Relaxed structures from a DFT study of interstitial H in amorphous Ga-Zn oxide (Ga:Zn = 2:1)

They can include metastable forms and reference structures, such as a clean host or a free molecule. Learned potentials proposed many of the starting structures, and made any amorphous part.

A periodic cell (Ga48HO96Zn24, charge -1), relaxed in HSE06:
169
Lattice="12.7882 0 0 0 12.7882 0 0 0 12.7882" pbc="T T T"
O 12.534 1.547 0.114
O 8.515 10.58 0.08
O 5.844 5.375 0.24
O 8.91 6.283 0.183
Ga 2.371 7.708 0.213
Ga 5.497 3.547 0.334
Zn 5.194 9.021 0.47
O 0.952 6.59 0.628
Zn 7.094 6.855 0.639
O 11.13 11.969 0.648
O 3.815 0.525 0.68
O 6.902 2.451 0.756
Ga 0.032 12.723 0.955
Ga 12.039 3.14 1.116
O 4.051 7.568 1.142
O 10.955 9.065 1.212
Ga 4.313 11.66 1.248
O 1.596 9.1 1.268
O 7.986 0.148 1.402
Zn 2.441 4.37 1.351
Zn 12.628 8.114 1.543
O 5.841 10.67 1.456
O 4.137 3.283 1.563
Ga 7.588 11.119 1.571
Zn 9.954 0.345 1.702
Ga 9.659 5.795 1.766
O 10.989 4.56 1.905
O 10.697 2.086 1.995
O 0.893 3.387 1.971
Ga 3.931 1.602 2.184
O 7.519 7.858 2.287
Ga 7.041 1.513 2.351
Zn 9.343 8.793 2.383
O 8.408 4.646 2.525
O 5.464 0.666 2.732
O 2.636 5.702 2.781
Ga 4.056 6.847 2.843
O 3.3 11.417 2.754
O 0.387 12.645 2.762
Ga 9.7 3.336 2.899
Zn 2.488 9.566 2.902
O 8.42 10.396 3.048
O 10.014 7.071 3.052
O 5.601 6.041 3.3
Zn 6.674 4.423 3.376
O 0.166 7.45 3.437
O 8.324 2.11 3.509
O 10.246 12.437 3.53
O 2.744 1.395 3.561
H 5.939 3.067 3.629
O 3.864 8.495 3.676
Zn 0.665 3.095 3.807
Ga 1.954 12.235 3.757
Ga 6.914 7.223 3.86
Ga 1.361 6.157 4.012
Ga 11.896 0.032 4.123
O 1.338 10.444 4.145
Ga 11.326 7.426 4.265
Ga 8.907 11.527 4.412
Zn 5.512 12.454 4.374
O 12.303 1.769 4.58
O 0.372 4.777 4.745
O 11.014 9.202 4.686
O 7.458 12.68 4.665
O 9.985 3.672 4.77
O 7.682 5.872 4.996
Ga 12.693 9.994 5.119
Ga 8.22 1.453 5.23
Ga 4.617 9.05 5.228
O 5.22 10.801 5.272
Ga 3.089 1.563 5.42
Ga 9.345 5.277 5.444
O 2.535 6.612 5.352
O 6.12 7.97 5.356
O 1.934 0.101 5.55
O 10.951 6.218 5.612
O 12.23 11.755 5.609
O 4.839 1.058 5.685
Ga 11.043 2.406 5.704
O 9.812 1.094 6.065
Zn 3.077 4.959 6.143
O 9.297 11.13 6.137
O 2.544 3.114 6.172
Ga 12.36 5.139 6.44
O 0.177 8.751 6.444
Zn 6.299 6.293 6.48
Zn 10.178 9.441 6.465
O 7.399 2.404 6.641
O 3.563 9.006 6.768
Zn 1.924 7.562 6.941
O 11.804 3.414 6.981
O 4.826 5.168 7.046
Ga 5.569 11.173 7.029
Ga 0.762 12.676 7.029
Ga 5.9 1.377 7.147
O 9.005 5.033 7.27
Ga 10.326 12.325 7.283
O 1.196 5.496 7.383
O 9.267 8 7.415
O 11.916 0.708 7.515
O 6.621 12.523 7.623
O 6.222 9.653 7.783
O 3.925 11.644 7.775
Ga 8.391 3.421 7.939
O 1.113 11.07 7.901
Ga 2.759 10.187 8.029
O 11.035 10.616 7.964
O 1.947 1.001 8.132
Zn 2.002 2.942 8.092
Ga 12.698 9.571 8.101
O 11.593 5.846 8.214
Ga 7.715 8.672 8.181
Ga 9.893 6.431 8.274
O 6.669 7.132 8.299
Zn 4.895 8.284 8.283
O 4.807 1.728 8.565
Ga 11.723 2.276 8.591
O 1.538 8.687 8.628
O 3.47 7.018 8.712
Ga 3.54 0.372 8.779
O 9.806 2.579 8.802
Ga 4.272 5.367 8.784
O 9.325 12.547 8.877
Ga 0.382 5.282 9.029
O 7.164 3.808 9.182
O 0.309 3.435 9.322
O 3.085 4.053 9.293
O 11.57 8.651 9.322
Zn 7.418 11.927 9.347
O 8.406 9.868 9.452
O 3.774 9.615 9.627
Zn 7.158 5.702 9.666
Ga 10.286 9.975 9.666
Ga 9.167 1.258 9.942
O 9.021 6.341 9.916
Zn 6.031 2.441 9.987
Ga 2.608 8.059 10.057
O 11.915 1.346 10.221
O 5.324 5.562 10.281
O 7.328 1.02 10.377
O 0.936 6.238 10.448
O 3.682 12.453 10.464
Zn 12.581 8.031 10.754
Ga 4.557 10.857 10.794
O 6.392 10.897 10.773
Ga 3.234 3.493 11.041
O 10.974 10.945 11.065
O 2.028 2.159 11.248
Ga 0.208 2.431 11.221
O 1.422 8.771 11.426
O 9.51 8.814 11.426
Ga 7.705 9.61 11.418
Zn 11.157 0.057 11.495
O 4.921 2.894 11.485
Ga 9.722 7 11.511
O 3.561 7.488 11.544
O 9.59 1.19 11.711
O 11.492 6.823 11.828
Zn 2.647 0.474 11.925
Ga 4.537 5.997 11.893
Ga 0.137 5.69 12.065
O 6.601 8.306 12.134
O 12.439 3.96 12.171
Zn 7.783 1.164 12.344
O 3.06 4.851 12.279
Zn 1.793 10.324 12.493
O 3.875 10.482 12.53
O 1.242 12.072 12.572
Ga 10.397 10.246 12.705
